Relaxed structures from a DFT study of interstitial Si at the 30° Shockley partial in Si (Fd-3m)

They can include metastable forms and reference structures, such as a clean host or a free molecule. Learned potentials proposed many of the starting structures, and made any amorphous part.

The defect in the dipole's cell (Si577, charge +1, net moment 1 μB), relaxed in r2SCAN:
577
Lattice="20.5541 -18.8822 0.9265 19.5229 18.8822 -0.7957 0 0 15.3992" pbc="T T T"
Si 11.992 9.025 -0.32
Si 27.566 9.826 -0.265
Si 16.5 5.886 -0.153
Si 25.381 6.672 -0.176
Si 25.362 9.021 -0.185
Si 14.232 9.805 -0.205
Si 14.26 12.173 -0.183
Si 16.55 3.53 -0.086
Si 23.225 3.531 -0.072
Si 23.172 5.883 -0.126
Si 18.725 6.666 -0.124
Si 18.707 9.022 -0.14
Si 20.93 9.805 -0.135
Si 20.939 12.162 -0.106
Si 16.501 12.947 -0.117
Si 23.158 12.949 -0.132
Si 23.192 15.305 -0.066
Si 21.018 2.74 -0.047
Si 16.562 15.306 -0.04
Si 18.802 16.105 -0.019
Si 12.378 -0.411 0.141
Si 18.915 -0.398 0.081
Si 14.551 0.388 0.068
Si 21.12 0.387 0.061
Si 12.421 -2.778 0.266
Si 25.757 -2.749 0.252
Si 28.084 -6.668 0.403
Si 10.287 -6.033 0.436
Si 10.283 -3.725 0.437
Si 30.323 -3.469 0.45
Si 30.321 -5.856 0.51
Si 8.047 -6.724 0.555
Si 5.876 -2.773 0.671
Si 32.584 -2.717 0.803
Si 5.949 -0.392 0.849
Si 3.785 0.41 0.941
Si 39.545 -0.409 1.065
Si 37.353 0.404 1.122
Si 4.063 2.764 1.163
Si 6.332 3.529 1.244
Si 6.376 5.893 1.319
Si 32.83 -0.384 1.355
Si 33.114 3.617 1.447
Si 33.134 5.956 1.484
Si 8.625 6.645 1.518
Si 28.699 6.719 1.608
Si 28.688 9.058 1.63
Si 10.877 9.833 1.579
Si 9.183 -0.624 1.718
Si 10.949 2.693 1.68
Si 30.912 2.865 1.656
Si 13.136 5.877 1.679
Si 26.504 5.898 1.737
Si 15.357 9.027 1.734
Si 24.253 9.8 1.749
Si 13.173 3.514 1.761
Si 26.545 3.544 1.791
Si 19.842 5.88 1.809
Si 15.366 6.665 1.756
Si 22.059 6.664 1.8
Si 22.037 9.017 1.786
Si 17.589 9.806 1.781
Si 24.253 12.149 1.774
Si 17.608 12.166 1.811
Si 19.836 12.952 1.827
Si 28.843 -0.388 1.944
Si 24.475 0.392 1.944
Si 17.68 2.742 1.861
Si 24.348 2.745 1.853
Si 19.897 3.526 1.867
Si 19.887 15.309 1.9
Si 22.112 16.107 1.882
Si 15.597 -0.4 2.041
Si 22.271 -0.402 1.978
Si 11.244 0.367 2.037
Si 17.802 0.39 2.003
Si 17.965 -16.11 2.099
Si 20.192 -15.317 2.08
Si 20.178 -3.535 2.113
Si 15.725 -2.753 2.128
Si 22.396 -2.753 2.118
Si 20.24 -12.959 2.152
Si 15.823 -12.152 2.207
Si 22.47 -12.178 2.168
Si 15.822 -9.803 2.231
Si 22.486 -9.818 2.197
Si 18.039 -9.023 2.194
Si 24.719 -9.041 2.244
Si 18.016 -6.67 2.18
Si 24.707 -6.68 2.223
Si 13.57 -5.904 2.243
Si 20.233 -5.889 2.17
Si 13.527 -3.551 2.192
Si 26.9 -3.531 2.218
Si 26.939 -5.894 2.3
Si 9.168 -2.883 2.328
Si 29.126 -2.715 2.302
Si 30.891 0.619 2.327
Si 29.2 -9.855 2.402
Si 11.386 -9.061 2.35
Si 11.375 -6.724 2.372
Si 31.452 -6.668 2.466
Si 6.941 -5.955 2.499
Si 6.959 -3.617 2.546
Si 33.698 -5.906 2.655
Si 33.75 -3.536 2.727
Si 7.252 0.365 2.698
Si 36.016 -2.776 2.817
Si 2.713 -0.407 2.857
Si 0.522 0.401 2.911
Si 36.299 -0.424 3.044
Si 34.155 0.417 3.188
Si 7.476 2.705 3.152
Si 34.208 2.79 3.325
Si 32.027 6.722 3.428
Si 9.746 3.431 3.536
Si 29.791 3.716 3.544
Si 9.752 5.822 3.477
Si 29.788 6.026 3.542
Si 11.993 9.024 3.532
Si 11.988 6.644 3.577
Si 14.23 9.811 3.646
Si 27.58 9.813 3.583
Si 14.317 2.735 3.727
Si 27.654 2.768 3.715
Si 16.495 5.88 3.697
Si 23.181 5.883 3.722
Si 18.72 6.664 3.726
Si 25.391 6.676 3.67
Si 18.706 9.021 3.709
Si 25.367 9.025 3.663
Si 20.93 9.807 3.713
Si 14.253 12.182 3.669
Si 20.945 12.164 3.741
Si 16.496 12.951 3.738
Si 23.166 12.951 3.715
Si 27.701 0.4 3.84
Si 21.026 2.741 3.8
Si 16.543 3.523 3.765
Si 23.233 3.529 3.776
Si 16.552 15.311 3.816
Si 23.214 15.309 3.779
Si 18.79 16.105 3.839
Si 18.956 -0.396 3.919
Si 25.528 -0.401 3.913
Si 14.439 0.385 3.949
Si 21.16 0.389 3.899
Si 21.275 -16.114 3.998
Si 16.892 -15.301 4.05
Si 23.518 -15.321 4.022
Si 19.056 -2.749 4.027
Si 12.225 -0.429 4.047
Si 23.575 -12.962 4.096
Si 16.922 -12.947 4.114
Si 19.141 -12.166 4.087
Si 19.147 -9.81 4.115
Si 21.371 -9.031 4.119
Si 21.35 -6.675 4.104
Si 16.903 -5.89 4.106
Si 23.576 -5.898 4.132
Si 16.848 -3.538 4.053
Si 23.524 -3.542 4.065
Si 12.415 -2.774 4.123
Si 25.744 -2.748 4.105
Si 25.818 -12.189 4.161
Si 12.509 -9.829 4.246
Si 25.843 -9.821 4.183
Si 14.714 -9.025 4.166
Si 14.693 -6.676 4.156
Si 28.083 -9.043 4.299
Si 28.091 -6.663 4.251
Si 10.244 -5.913 4.293
Si 30.331 -5.846 4.349
Si 10.224 -3.552 4.3
Si 30.345 -3.457 4.287
Si 8.045 -6.723 4.406
Si 5.916 -2.791 4.513
Si 32.629 -2.735 4.649
Si 6.126 -0.429 4.637
Si 3.916 0.392 4.746
Si 30.93 0.621 4.77
Si 32.98 -0.406 5.05
Si 39.498 -0.41 4.959
Si 37.31 0.4 5.025
Si 4.081 2.755 5.003
Si 6.345 3.518 5.077
Si 6.384 5.886 5.16
Si 33.131 3.626 5.266
Si 33.141 5.962 5.33
Si 30.931 2.879 5.383
Si 8.63 6.643 5.363
Si 10.874 9.837 5.428
Si 10.921 2.679 5.545
Si 13.127 5.865 5.532
Si 28.694 6.727 5.502
Si 28.687 9.063 5.503
Si 13.158 3.498 5.615
Si 26.54 3.549 5.636
Si 26.499 5.901 5.592
Si 15.361 6.655 5.605
Si 22.06 6.664 5.645
Si 15.357 9.018 5.578
Si 22.037 9.016 5.634
Si 17.589 9.802 5.63
Si 24.251 9.799 5.597
Si 24.249 12.147 5.628
Si 28.979 -0.363 5.703
Si 17.684 2.744 5.708
Si 24.343 2.746 5.71
Si 19.899 3.527 5.714
Si 19.844 5.881 5.656
Si 17.612 12.162 5.657
Si 19.841 12.95 5.674
Si 19.896 15.308 5.743
Si 22.123 16.107 5.724
Si 15.632 -0.4 5.846
Si 17.829 0.392 5.825
Si 24.444 0.392 5.832
Si 20.186 -15.315 5.938
Si 22.248 -0.402 5.855
Si 17.959 -16.113 5.959
Si 20.237 -12.958 6.005
Si 22.467 -12.172 6.021
Si 22.487 -9.813 6.048
Si 18.04 -9.021 6.045
Si 18.014 -6.669 6.034
Si 20.231 -5.889 6.023
Si 13.533 -3.554 6.041
Si 20.175 -3.536 5.965
Si 15.731 -2.753 5.97
Si 22.391 -2.754 5.971
Si 11.088 0.347 5.987
Si 15.829 -12.148 6.053
Si 15.824 -9.8 6.082
Si 24.721 -9.035 6.095
Si 24.714 -6.672 6.071
Si 13.576 -5.906 6.086
Si 26.948 -5.883 6.146
Si 26.916 -3.515 6.063
Si 29.152 -2.695 6.133
Si 29.201 -9.856 6.25
Si 11.387 -9.063 6.174
Si 11.379 -6.727 6.172
Si 31.446 -6.662 6.315
Si 9.142 -2.873 6.306
Si 6.935 -5.957 6.353
Si 6.941 -3.621 6.424
Si 33.691 -5.904 6.514
Si 33.735 -3.535 6.589
Si 35.997 -2.769 6.674
Si 2.772 -0.406 6.661
Si 0.578 0.399 6.729
Si 7.087 0.393 6.651
Si 36.166 -0.406 6.934
Si 9.139 -0.621 6.961
Si 7.446 2.723 7.021
Si 33.968 0.422 7.051
Si 34.164 2.786 7.17
Si 9.744 5.827 7.33
Si 32.029 6.727 7.274
Si 9.731 3.439 7.392
Si 29.841 3.565 7.376
Si 29.827 5.923 7.386
Si 11.983 6.644 7.427
Si 11.992 9.024 7.378
Si 27.565 9.83 7.432
Si 16.5 5.886 7.546
Si 25.38 6.674 7.52
Si 25.361 9.023 7.513
Si 14.234 9.798 7.49
Si 14.263 12.163 7.507
Si 27.836 0.423 7.631
Si 14.331 2.735 7.574
Si 27.657 2.77 7.556
Si 16.55 3.53 7.613
Si 23.225 3.531 7.626
Si 23.171 5.884 7.573
Si 18.725 6.665 7.575
Si 18.707 9.022 7.559
Si 20.93 9.805 7.564
Si 20.939 12.162 7.593
Si 16.501 12.948 7.582
Si 23.158 12.948 7.567
Si 23.193 15.304 7.634
Si 25.629 -0.397 7.734
Si 21.018 2.74 7.652
Si 16.562 15.308 7.655
Si 18.802 16.105 7.682
Si 21.289 -16.115 7.842
Si 12.378 -0.411 7.84
Si 18.917 -0.397 7.782
Si 14.551 0.388 7.767
Si 21.122 0.387 7.761
Si 16.865 -15.313 7.901
Si 23.529 -15.323 7.863
Si 23.58 -12.964 7.94
Si 19.133 -12.17 7.938
Si 16.841 -3.535 7.905
Si 23.53 -3.537 7.912
Si 19.049 -2.75 7.879
Si 25.756 -2.747 7.949
Si 16.911 -12.955 7.965
Si 25.823 -12.195 8.005
Si 19.146 -9.813 7.965
Si 25.844 -9.826 8.03
Si 14.708 -9.027 8.016
Si 21.371 -9.031 7.97
Si 14.683 -6.678 8.009
Si 21.354 -6.674 7.953
Si 16.894 -5.888 7.958
Si 23.581 -5.894 7.98
Si 12.422 -2.778 7.965
Si 12.494 -9.81 8.096
Si 28.083 -9.045 8.147
Si 28.086 -6.664 8.101
Si 10.287 -6.033 8.135
Si 10.283 -3.725 8.136
Si 30.326 -3.452 8.139
Si 30.322 -5.844 8.201
Si 8.047 -6.722 8.253
Si 5.876 -2.773 8.371
Si 32.599 -2.733 8.515
Si 5.95 -0.393 8.549
Si 3.785 0.409 8.642
Si 39.542 -0.41 8.776
Si 37.348 0.399 8.83
Si 4.063 2.763 8.864
Si 6.331 3.528 8.943
Si 32.833 -0.394 8.976
Si 6.375 5.892 9.019
Si 33.117 3.62 9.129
Si 33.135 5.959 9.18
Si 8.625 6.643 9.217
Si 30.906 2.897 9.34
Si 28.694 6.732 9.304
Si 28.685 9.068 9.329
Si 10.874 9.832 9.276
Si 9.184 -0.624 9.416
Si 10.949 2.692 9.379
Si 13.136 5.876 9.378
Si 26.502 5.905 9.434
Si 15.358 9.025 9.432
Si 24.253 9.8 9.448
Si 13.173 3.514 9.46
Si 26.541 3.553 9.481
Si 19.842 5.88 9.509
Si 15.367 6.664 9.456
Si 22.059 6.664 9.499
Si 22.037 9.017 9.486
Si 17.59 9.805 9.481
Si 24.253 12.149 9.474
Si 17.609 12.164 9.509
Si 19.837 12.95 9.527
Si 28.826 -0.385 9.634
Si 24.481 0.394 9.642
Si 17.68 2.743 9.561
Si 24.347 2.747 9.552
Si 19.897 3.526 9.566
Si 19.888 15.307 9.599
Si 22.112 16.106 9.583
Si 15.597 -0.4 9.741
Si 22.275 -0.4 9.68
Si 11.245 0.367 9.736
Si 17.802 0.391 9.703
Si 17.964 -16.114 9.797
Si 20.191 -15.318 9.78
Si 20.178 -3.534 9.812
Si 15.726 -2.753 9.828
Si 22.396 -2.753 9.817
Si 20.239 -12.96 9.852
Si 15.825 -12.151 9.905
Si 22.47 -12.178 9.868
Si 15.823 -9.802 9.93
Si 22.486 -9.818 9.897
Si 18.04 -9.022 9.893
Si 24.719 -9.041 9.943
Si 18.016 -6.67 9.88
Si 24.707 -6.679 9.921
Si 13.571 -5.902 9.943
Si 20.234 -5.888 9.87
Si 13.527 -3.55 9.892
Si 26.897 -3.53 9.915
Si 30.894 0.618 9.867
Si 11.387 -9.059 10.049
Si 26.939 -5.894 9.998
Si 9.168 -2.884 10.028
Si 29.122 -2.712 9.993
Si 29.198 -9.857 10.1
Si 11.375 -6.722 10.072
Si 31.448 -6.669 10.159
Si 6.941 -5.956 10.199
Si 6.96 -3.617 10.246
Si 33.703 -5.934 10.348
Si 33.756 -3.575 10.405
Si 7.254 0.365 10.397
Si 36.011 -2.783 10.513
Si 2.716 -0.408 10.56
Si 0.526 0.4 10.613
Si 36.266 -0.425 10.754
Si 34.109 0.421 10.831
Si 7.476 2.705 10.851
Si 34.198 2.793 11.014
Si 32.029 6.724 11.124
Si 9.747 3.43 11.236
Si 29.783 3.74 11.227
Si 9.752 5.821 11.176
Si 29.786 6.045 11.237
Si 11.992 9.024 11.23
Si 11.987 6.644 11.276
Si 14.231 9.806 11.347
Si 27.58 9.814 11.285
Si 14.317 2.735 11.427
Si 27.649 2.789 11.408
Si 16.494 5.882 11.398
Si 23.181 5.884 11.422
Si 18.72 6.663 11.426
Si 25.39 6.677 11.37
Si 18.706 9.021 11.408
Si 25.367 9.027 11.363
Si 20.93 9.806 11.413
Si 14.254 12.174 11.369
Si 20.945 12.163 11.441
Si 16.496 12.946 11.437
Si 23.167 12.95 11.415
Si 27.7 0.425 11.519
Si 21.026 2.742 11.5
Si 16.543 3.524 11.465
Si 23.233 3.53 11.475
Si 16.551 15.305 11.511
Si 23.214 15.308 11.479
Si 18.789 16.103 11.538
Si 18.956 -0.395 11.619
Si 25.53 -0.399 11.618
Si 14.438 0.385 11.648
Si 21.16 0.389 11.599
Si 21.276 -16.115 11.697
Si 16.889 -15.306 11.746
Si 23.518 -15.322 11.722
Si 19.057 -2.749 11.727
Si 12.225 -0.428 11.747
Si 23.574 -12.963 11.796
Si 16.918 -12.95 11.813
Si 19.139 -12.168 11.786
Si 19.146 -9.811 11.815
Si 21.37 -9.031 11.818
Si 21.351 -6.675 11.803
Si 16.904 -5.889 11.805
Si 23.577 -5.897 11.831
Si 16.849 -3.537 11.752
Si 23.524 -3.54 11.765
Si 12.415 -2.774 11.823
Si 25.745 -2.746 11.803
Si 25.817 -12.19 11.861
Si 12.51 -9.827 11.945
Si 25.841 -9.823 11.882
Si 14.714 -9.024 11.865
Si 14.693 -6.675 11.856
Si 28.087 -6.668 11.949
Si 28.082 -9.047 11.998
Si 10.244 -5.912 11.993
Si 30.326 -5.857 12.048
Si 10.224 -3.552 12
Si 30.331 -3.469 11.978
Si 8.045 -6.722 12.107
Si 5.917 -2.792 12.213
Si 32.624 -2.808 12.32
Si 6.13 -0.431 12.336
Si 30.89 0.679 12.321
Si 3.922 0.391 12.445
Si 32.947 -0.491 12.72
Si 39.494 -0.411 12.658
Si 37.303 0.401 12.719
Si 4.082 2.755 12.703
Si 6.345 3.518 12.777
Si 6.384 5.886 12.86
Si 33.13 3.621 12.961
Si 33.137 5.96 13.029
Si 30.918 2.9 13.068
Si 8.63 6.642 13.062
Si 10.874 9.834 13.127
Si 10.921 2.679 13.244
Si 13.126 5.866 13.232
Si 28.695 6.725 13.206
Si 28.687 9.062 13.205
Si 13.158 3.499 13.315
Si 26.538 3.552 13.339
Si 26.498 5.904 13.293
Si 15.36 6.657 13.307
Si 22.061 6.664 13.345
Si 15.356 9.02 13.282
Si 22.037 9.016 13.334
Si 17.589 9.801 13.33
Si 24.251 9.798 13.299
Si 24.249 12.146 13.328
Si 28.972 -0.363 13.405
Si 17.684 2.744 13.408
Si 24.343 2.747 13.41
Si 19.9 3.527 13.414
Si 19.844 5.881 13.356
Si 17.612 12.161 13.357
Si 19.841 12.949 13.374
Si 19.895 15.307 13.442
Si 22.122 16.106 13.422
Si 15.631 -0.4 13.546
Si 17.828 0.392 13.524
Si 24.443 0.394 13.535
Si 20.185 -15.316 13.636
Si 22.247 -0.402 13.554
Si 17.956 -16.112 13.657
Si 20.236 -12.958 13.704
Si 22.467 -12.172 13.721
Si 22.487 -9.812 13.747
Si 18.039 -9.023 13.744
Si 18.014 -6.67 13.734
Si 20.231 -5.89 13.722
Si 13.533 -3.554 13.741
Si 20.175 -3.536 13.665
Si 15.731 -2.753 13.669
Si 22.391 -2.754 13.671
Si 11.088 0.348 13.687
Si 15.826 -12.15 13.751
Si 15.822 -9.801 13.781
Si 24.722 -9.034 13.795
Si 24.715 -6.67 13.771
Si 13.575 -5.906 13.785
Si 26.952 -5.882 13.846
Si 26.914 -3.511 13.761
Si 29.165 -2.706 13.842
Si 29.2 -9.858 13.949
Si 11.387 -9.064 13.875
Si 11.378 -6.727 13.872
Si 31.443 -6.666 14.018
Si 9.142 -2.873 14.006
Si 6.935 -5.958 14.054
Si 6.942 -3.621 14.125
Si 33.69 -5.911 14.215
Si 33.732 -3.542 14.29
Si 35.995 -2.784 14.372
Si 2.775 -0.406 14.357
Si 0.582 0.399 14.423
Si 7.089 0.394 14.351
Si 36.167 -0.424 14.624
Si 31.413 -0.3 14.589
Si 9.139 -0.621 14.661
Si 7.447 2.723 14.721
Si 33.973 0.451 14.78
Si 34.163 2.807 14.881
Si 9.744 5.827 15.03
Si 32.027 6.722 14.976
Si 9.731 3.44 15.092
Si 29.845 3.544 15.09
Si 29.829 5.908 15.086
Si 11.983 6.645 15.127
Si 27.834 0.424 15.348
Si 14.33 2.735 15.273
Si 27.655 2.769 15.257
Si 25.625 -0.4 15.435
Si 21.289 -16.115 15.54
Si 16.87 -15.308 15.601
Si 23.529 -15.324 15.562
Si 23.58 -12.964 15.639
Si 19.134 -12.169 15.638
Si 16.84 -3.536 15.604
Si 23.53 -3.537 15.613
Si 19.049 -2.751 15.578
Si 16.91 -12.95 15.664
Si 25.823 -12.196 15.705
Si 19.146 -9.812 15.665
Si 25.843 -9.827 15.73
Si 14.707 -9.029 15.716
Si 21.371 -9.031 15.669
Si 14.682 -6.68 15.709
Si 21.354 -6.674 15.652
Si 16.893 -5.889 15.657
Si 23.581 -5.894 15.68
Si 12.493 -9.814 15.796
Si 28.081 -9.048 15.847
